Relaxed surfaces of Sc2W3O12 (P213)

Miller indices refer to the conventional cell with roughly a = 10.8 Å. A slab's termination, or an adsorbate's site, needn't be the most stable one. Unless it was free, the lattice is the bulk crystal's, which may come from another functional.

A (302) slab (192 O, 32 Sc and 48 W atoms), relaxed in r2SCAN with the first 183 atoms held:
272
Lattice="10.9803 0 0 0 39.5901 0 0 0 31.576" pbc="T T F"
Sc 9.492 17.86 11.669
O 0.137 19.14 11.673
O 7.685 6.21 11.784
Sc 6.978 8.155 11.797
O 5.07 15.606 11.791
O 3.355 35.801 11.841
W 8.483 4.63 11.88
O 6.436 10.198 11.884
W 7.987 34.365 11.908
W 9.582 0.308 11.952
O 5.514 18.46 11.997
W 4.954 23.033 11.988
O 2.934 19.72 12.132
O 8.425 12.257 12.288
W 10.444 8.944 12.432
O 0.024 13.517 12.423
O 5.807 1.881 12.475
O 0.946 21.778 12.535
W 2.993 27.346 12.539
W 4.092 31.668 12.467
W 2.497 37.201 12.511
O 10.56 16.37 12.628
Sc 1.488 23.822 12.622
O 2.195 25.766 12.635
O 8.846 35.765 12.578
O 5.627 12.836 12.746
O 8.727 8.737 12.837
Sc 4.002 14.117 12.751
O 5.174 21.466 12.79
O 10.035 1.766 12.861
O 1.548 5.663 12.894
W 6.888 11.598 12.88
O 2.253 15.301 12.888
O 0.807 36.792 12.854
O 4.683 27.187 13.049
O 5.466 24.356 13.05
O 8.04 33.036 13.086
O 9.432 38.535 13.074
W 0.536 15.007 13.235
O 2.556 31.375 13.303
O 5.91 7.841 13.541
O 8.785 18.619 13.458
Sc 4.541 19.588 13.469
Sc 6.439 26.149 13.525
O 8.431 4.054 13.56
O 2.135 28.503 13.574
O 5.354 32.021 13.662
O 10.844 24.319 13.803
O 0.42 8.908 13.924
O 2.941 12.696 13.905
O 7.625 27.837 13.891
Sc 0.949 30.191 13.939
Sc 10.032 36.752 13.995
O 3.295 37.721 14.006
W 6.026 1.743 14.229
O 8.046 24.965 14.161
O 3.942 17.805 14.39
O 2.55 23.303 14.378
O 10.174 29.153 14.416
O 10.957 31.984 14.414
O 7.743 1.449 14.577
W 1.398 5.152 14.585
O 3.237 8.013 14.628
O 7.038 11.087 14.571
O 4.544 14.983 14.604
O 6.297 19.547 14.611
Sc 9.492 2.633 14.714
O 0.137 3.913 14.718
O 10.664 34.874 14.675
O 5.07 0.379 14.836
O 7.685 30.573 14.83
Sc 6.978 32.518 14.842
O 3.355 20.574 14.887
W 8.483 28.993 14.925
O 6.436 34.562 14.929
O 5.514 3.233 15.042
W 4.954 7.806 15.033
O 0.317 14.868 14.99
W 7.987 19.138 14.954
W 9.582 24.672 14.997
O 2.934 4.493 15.177
O 8.425 36.62 15.333
W 4.092 16.441 15.513
O 5.807 26.244 15.52
W 10.444 33.307 15.477
O 0.024 37.88 15.468
O 0.946 6.551 15.581
W 2.993 12.119 15.585
O 8.846 20.538 15.623
W 2.497 21.974 15.556
O 10.56 1.143 15.674
Sc 1.488 8.595 15.668
O 2.195 10.539 15.68
O 5.174 6.239 15.835
O 5.627 37.2 15.792
Sc 4.002 38.48 15.796
O 2.253 0.074 15.933
O 0.807 21.565 15.899
O 10.035 26.129 15.906
O 1.548 30.026 15.939
O 8.727 33.1 15.882
W 6.888 35.961 15.925
O 5.466 9.129 16.096
O 4.683 11.96 16.094
O 8.04 17.809 16.132
O 9.432 23.308 16.12
O 2.556 16.148 16.349
W 0.536 39.37 16.281
O 8.785 3.392 16.504
Sc 4.541 4.361 16.515
Sc 6.439 10.922 16.571
O 2.135 13.276 16.619
O 8.431 28.417 16.605
O 5.91 32.204 16.586
O 5.354 16.794 16.707
O 10.844 9.092 16.848
O 7.625 12.61 16.936
Sc 0.949 14.964 16.985
Sc 10.032 21.525 17.041
O 0.42 33.271 16.969
O 2.941 37.059 16.95
O 3.295 22.494 17.052
O 8.046 9.738 17.207
W 6.026 26.106 17.275
O 3.942 2.578 17.436
O 2.55 8.076 17.424
O 10.174 13.926 17.461
O 10.957 16.757 17.46
O 7.743 25.812 17.622
W 1.398 29.515 17.63
O 7.038 35.45 17.616
O 4.544 39.347 17.649
O 6.297 4.32 17.656
O 10.664 19.647 17.72
O 3.237 32.376 17.673
Sc 9.492 26.996 17.759
O 0.137 28.276 17.764
O 3.355 5.347 17.932
O 7.685 15.346 17.875
Sc 6.978 17.291 17.888
O 5.07 24.742 17.882
W 7.987 3.911 17.999
W 9.582 9.445 18.043
W 8.483 13.766 17.971
O 6.436 19.335 17.975
O 0.317 39.232 18.035
O 5.514 27.596 18.087
W 4.954 32.169 18.079
O 2.934 28.856 18.223
O 8.425 21.393 18.378
W 10.444 18.08 18.522
O 0.024 22.653 18.513
W 4.092 1.214 18.558
W 2.497 6.747 18.602
O 5.807 11.017 18.566
O 0.946 30.914 18.626
W 2.993 36.483 18.63
O 8.846 5.311 18.669
O 10.56 25.506 18.719
Sc 1.488 32.958 18.713
O 2.195 34.903 18.726
O 5.627 21.973 18.837
Sc 4.002 23.253 18.841
O 0.807 6.338 18.945
O 8.727 17.873 18.928
O 5.174 30.602 18.881
O 10.035 10.902 18.952
O 1.548 14.799 18.985
W 6.888 20.734 18.971
O 2.253 24.437 18.979
O 5.466 33.492 19.141
O 4.683 36.323 19.14
O 8.04 2.582 19.177
O 9.432 8.081 19.165
W 0.536 24.143 19.326
O 2.556 0.921 19.394
O 8.785 27.755 19.549
Sc 4.541 28.724 19.56
Sc 6.439 35.285 19.616
O 8.431 13.19 19.651
O 2.135 37.639 19.665
O 5.354 1.567 19.753
O 10.844 33.455 19.894
O 5.414 38.263 7.32
O 3.038 3.32 7.592
O 3.979 7.761 8.051
O 3.074 12.523 8.289
O 2.93 38.757 8.623
W 4.667 38.252 8.848
W 3.286 3.462 9.263
O 4.319 5.233 9.29
O 5.428 17.211 9.481
O 4.706 36.532 9.47
W 4.146 7.014 9.569
O 4.947 2.762 9.711
W 2.367 12.274 9.834
O 0.499 12.611 9.762
Sc 1.782 0.154 9.924
O 2.437 1.898 9.917
O 1.579 20.881 9.866
O 5.508 39.467 9.882
O 1.929 4.478 9.997
O 2.596 10.619 10.286
O 5.617 7.677 10.429
O 2.597 7.131 10.472
O 8.798 33.851 10.491
Sc 6.342 1.731 10.564
O 5.899 23.091 10.557
Sc 4.583 34.84 10.625
O 10.87 0.001 10.729
O 7.649 3.423 10.859
O 2.879 27.86 10.908
Sc 1.038 5.914 10.999
O 8.064 0.58 11.091
Sc 10.178 12.348 11.125
O 3.18 13.337 11.064
W 5.958 17.007 11.087
O 7.838 16.992 11.058
O 3.999 33.009 11.199
O 10.156 4.85 11.323
O 10.853 7.628 11.321
O 2.58 38.576 11.385
W 1.423 20.392 11.503
O 6.282 34.858 11.47
O 10.62 10.48 11.56
O 3.187 23.296 11.604
O 4.541 30.217 11.689
O 2.43 12.097 19.654
O 0.397 18.075 19.96
Sc 0.836 39.383 20.002
O 3.321 7.284 20.08
O 7.992 30.466 20.055
Sc 9.95 6.295 20.227
W 1.697 13.539 20.296
O 7.859 34.07 20.307
O 7.305 36.879 20.349
W 6.03 11.026 20.353
O 7.022 20.275 20.614
O 10.169 38.538 20.597
O 5.96 28.453 20.745
W 7.841 28.855 20.651
O 0.328 1.53 20.818
O 10.574 4.421 20.827
O 7.756 10.806 20.81
Sc 9.654 11.733 20.768
Sc 7.134 1.975 20.897
W 9.554 34.268 20.938
O 5.526 12.525 20.976
O 0.009 13.096 20.956
O 0.354 23.975 21.023
O 9.748 36.021 21.007
O 7.61 39.573 20.998
O 5.085 9.656 21.136
W 8.51 38.006 21.192
O 8.154 6.119 21.256
O 6.342 3.813 21.402
O 10.892 7.377 21.625
O 2.682 14.147 21.566
W 10.488 2.872 21.731
Sc 4.076 8.135 21.731
O 10.724 10.28 21.797
O 8.759 2.433 21.993
W 6.744 5.435 22.129
O 5.341 6.61 22.125
O 8.526 28.8 22.218
W 0.509 8.821 22.516
O 2.341 8.757 22.476
O 9.645 33.653 22.528
O 8.496 37.758 22.872
O 0.277 3.052 23.241
O 7.204 5.174 23.746
O 0.001 8.697 24.137

A (100) slab (48 O, 8 Sc and 12 W atoms), relaxed in r2SCAN with the first 26 atoms held:
68
Lattice="10.9803 0 0 0 10.9803 0 0 0 26.7208" pbc="T T F"
O 2.934 0.317 11.226
O 0.137 10.56 11.166
O 5.514 10.174 11.812
Sc 9.492 9.492 11.872
W 6.026 8.483 11.962
Sc 4.541 0.949 12.412
O 7.743 8.431 12.415
O 9.432 5.514 12.554
W 2.497 4.092 12.824
O 8.785 0.137 12.94
O 3.355 2.556 13.044
O 5.07 7.685 13.224
O 0.807 3.942 13.337
O 6.297 1.548 13.384
O 10.56 8.785 13.497
O 8.846 2.934 13.677
O 3.295 5.354 13.781
W 7.987 1.398 13.896
O 3.942 10.957 14.167
Sc 10.032 4.541 14.309
O 2.253 8.04 14.306
Sc 4.002 6.978 14.849
W 0.536 7.987 14.759
O 0.024 6.297 14.909
O 8.425 5.174 15.495
O 5.627 5.91 15.555
O 9.546 9.389 7.144
O 7.305 7.661 7.925
O 5.537 1.885 7.958
W 8.899 8.454 8.419
O 3.119 3.297 8.563
O 9.977 7.095 8.802
O 1.69 10.573 8.766
O 5.697 4.558 8.956
W 4.837 2.961 9.075
Sc 6.478 6.373 9.14
Sc 1.477 3.865 9.545
O 8.697 9.43 9.941
O 0.911 2.117 10.024
O 10.877 4.938 10.147
W 1.438 0.372 10.266
O 8.009 5.993 10.281
O 5.646 7.62 10.434
O 4.949 2.233 10.711
W 9.715 6.098 10.889
O 2.572 4.529 11.089
O 10.401 7.67 11.264
O 4.91 8.8 15.457
O 8.062 0.961 15.632
W 4.225 10.372 15.832
O 10.439 3.257 16.01
O 0.156 8.851 16.287
O 2.519 10.477 16.44
W 6.928 5.118 16.455
O 5.387 0.552 16.574
O 6.401 3.373 16.696
O 3.207 7.041 16.78
Sc 6.967 1.625 17.176
W 10.327 2.529 17.645
Sc 0.988 10.098 17.581
O 0.207 0.932 17.764
O 4.487 9.375 17.919
O 7.18 5.897 17.954
O 8.609 2.194 18.158
W 3.409 8.016 18.301
O 0.047 3.605 18.763
O 1.815 8.809 18.795
O 4.056 7.081 19.576

A (221) slab (144 O, 24 Sc and 36 W atoms), relaxed in r2SCAN with the first 88 atoms held:
204
Lattice="15.5285 0 0 7.7643 23.2928 0 0 0 28.2618" pbc="T T F"
Sc 17.633 9.167 11.742
O 9.797 1.584 11.847
W 16.656 18.646 11.8
O 16.814 4.42 11.902
O 11.349 7.874 11.884
O 13.945 3.924 12.042
W 18.283 12.694 12.164
O 15.729 9.702 12.349
O 19.964 20.675 12.315
O 8.689 4.238 12.398
O 17.378 7.217 12.383
Sc 7.764 17.415 12.426
O 12.04 22.451 12.533
O 15.826 1.781 12.648
O 5.913 4.985 12.702
O 4.448 12.741 12.69
W 14.161 10.383 12.818
Sc 6.423 12.046 12.76
O 12.171 18.878 12.824
O 11.16 11.979 12.958
O 14.975 14.596 13.038
W 17.266 5.614 13.132
O 8.351 11.296 13.082
O 6.509 18.862 13.208
O 11.446 3.495 13.436
O 9.413 18.206 13.394
W 13.014 4.319 13.499
O 16.984 19.062 13.492
Sc 9.542 2.697 13.572
O 12.758 6.069 13.621
O 18.486 9.628 13.623
O 17.194 12.743 13.562
O 13.23 9.16 13.703
W 20.797 20.014 13.734
O 7.555 2.024 13.849
O 14.417 11.82 13.823
O 3.295 5.195 13.868
O 5.733 10.4 13.857
W 9.909 11.16 13.917
Sc 11.646 7.812 13.957
O 7.371 16.114 13.985
W 10.869 18.998 14.021
O 4.96 7.601 14.127
O 10.361 9.457 14.124
O 2.234 0.413 14.308
W 0.777 1.423 14.318
O 10.512 20.711 14.327
O 16.015 5.648 14.393
O 9.981 6.623 14.404
W 4.492 9.28 14.449
O 6.686 13.331 14.393
Sc 5.224 5.576 14.59
Sc 11.646 22.482 14.564
Sc 15.529 13.388 14.657
O 21.56 21.312 14.672
O 10.191 1.141 14.77
O 19.62 19.17 14.763
O 5.137 0.806 14.865
O 13.908 3.758 14.928
O 18 21.547 14.916
O 13.267 21.197 15.014
O 7.199 6.073 15.081
O 15.004 0.577 15.174
W 6.377 2.033 15.18
O 1.134 2.948 15.157
O 9.175 3.968 15.224
W 7.155 14.839 15.198
O 5.615 3.632 15.266
Sc 17.633 19.52 15.402
W 8.892 5.706 15.46
O 9.797 11.936 15.507
O 11.349 18.227 15.545
O 16.814 14.772 15.562
O 13.945 14.276 15.702
W 18.283 23.047 15.825
O 12.2 7.734 15.976
O 17.378 17.57 16.043
O 15.729 20.055 16.009
Sc 15.529 4.475 16.086
O 8.689 14.59 16.058
O 4.276 9.51 16.193
O 15.826 12.133 16.308
O 19.976 23.094 16.35
O 5.913 15.338 16.362
Sc 21.951 22.398 16.42
O 4.406 5.937 16.484
W 14.161 20.735 16.478
O 11.16 22.331 16.618
O 2.555 3.334 7.21
O 13.363 0.657 7.494
O 2.325 0.516 7.583
O 6.055 17.352 8.195
O 9.19 17.413 8.232
W 2.783 2.098 8.362
O 9.672 20.24 8.521
O 4.498 10.795 8.556
Sc 9.421 22.188 8.56
O 4.588 2.039 8.757
O 8.034 14.539 8.997
O 7.632 22.719 8.994
W 13.826 0.351 9.108
O 8.376 1.329 9.226
O 6.359 8.652 9.175
Sc 7.781 7.391 9.268
O 12.434 8.344 9.309
O 11.306 1.489 9.44
O 19.088 16.592 9.428
W 9.687 18.591 9.352
Sc 6.412 1.606 9.463
O 9.576 7.903 9.499
W 20.638 17.595 9.589
O 20.202 19.355 9.624
O 1.696 2.422 9.742
W 5.056 9.806 9.83
O 11.379 18.168 9.882
O 20.529 22.425 9.911
O 14.285 1.861 9.972
O 10.822 22.565 9.978
Sc 17.511 15.663 10.145
W 9.881 0.892 10.207
O 15.529 15.087 10.164
O 7.364 5.792 10.303
W 11.084 8.643 10.313
O 17.813 22.414 10.327
O 13.692 23.188 10.288
O 10.783 10.409 10.425
O 3.675 8.84 10.487
O 12.768 20.486 10.533
Sc 19.311 20.936 10.486
O 10.143 13.375 10.552
W 8.558 14.277 10.6
O 8.594 18.608 10.749
O 17.639 19.634 10.725
O 6.596 3.017 10.799
W 12.329 22.155 10.84
O 13.127 13.671 10.997
O 18.078 14.071 11.026
O 6.06 17.158 11.029
O 5.788 10.813 11.075
Sc 11.658 12.157 11.071
Sc 12.931 18.429 11.096
Sc 15.534 2.991 11.151
O 13.294 10.879 11.329
O 17.978 11.2 11.252
O 14.953 18.843 11.311
O 7.279 13.328 11.432
O 8.731 15.857 11.444
W 14.272 14.936 11.456
O 13.391 16.485 11.495
W 7.164 4.52 11.586
O 17.118 16.931 11.583
O 15.014 8.598 15.736
O 14.389 5.942 16.724
W 13.88 7.687 16.711
O 8.341 21.591 16.664
O 7.157 1.656 16.772
W 17.159 15.954 16.906
O 17.182 5.439 17.039
O 9.167 6.092 17.102
O 11.433 13.727 17.076
W 12.985 14.66 17.176
O 18.451 20.02 17.185
Sc 9.52 13.175 17.286
O 13.252 19.509 17.318
O 17.173 23.125 17.285
O 12.596 16.434 17.367
O 21.246 20.714 17.399
O 12.159 2.297 17.541
O 14.984 3.178 17.476
Sc 11.488 18.069 17.605
W 9.874 21.493 17.582
O 14.448 22.167 17.598
O 7.709 12.295 17.702
W 3.153 6.07 17.765
O 18.77 15.889 17.788
O 15.751 16.304 17.82
O 10.446 19.793 17.831
O 14.279 0.349 17.928
W 16.544 12.281 17.951
Sc 7.784 0.359 18.063
O 17.951 11.076 18.103
O 17.086 13.955 18.09
O 20.525 17.949 18.074
W 19.986 19.67 18.116
W 13.743 2.079 18.25
Sc 3.736 9.727 18.166
Sc 20.689 15.895 18.201
O 3.136 7.822 18.331
O 13.866 8.341 18.308
O 9.947 17.092 18.357
O 13.802 14.12 18.56
O 5.306 10.836 18.727
O 5.421 13.86 18.723
W 6.344 12.33 18.907
O 9.304 14.291 18.926
O 7.116 16.227 18.911
O 3.623 5.053 19.056
O 9.742 22.276 19.092
O 15.415 11.911 19.174
W 8.845 15.995 19.315
O 19.713 20.141 19.736
O 13.632 2.354 19.944
O 7.017 12.316 20.47
O 9.085 16.273 20.977
